Relaxed surfaces of WS2 (P-6m2)

Miller indices refer to the conventional cell with roughly a = 3.1 Å, c = 6.6 Å. A slab's termination, or an adsorbate's site, needn't be the most stable one. Unless it was free, the lattice is the bulk crystal's, which may come from another functional.

A (0001) slab (4 S and 2 W atoms), relaxed in r2SCAN+rVV10:
6
Lattice="3.1204 0 0 -1.5602 2.7024 0 0 0 24.3996" pbc="T T F"
S 0 1.802 7.192
W 0 0 8.771
S 0 1.802 10.351
S 0 1.802 14.048
W 0 0 15.628
S 0 1.802 17.207

A (0001) slab (6 S and 3 W atoms), relaxed in r2SCAN+rVV10 with the first 3 atoms held:
9
Lattice="3.1204 0 0 -1.5602 2.7024 0 0 0 30.9341" pbc="T T F"
S 0 1.802 13.904
W 0 0 15.467
S 0 1.802 17.03
S 0 1.802 7.024
W 0 0 8.604
S 0 1.802 10.184
S 0 1.802 20.75
W 0 0 22.33
S 0 1.802 23.91
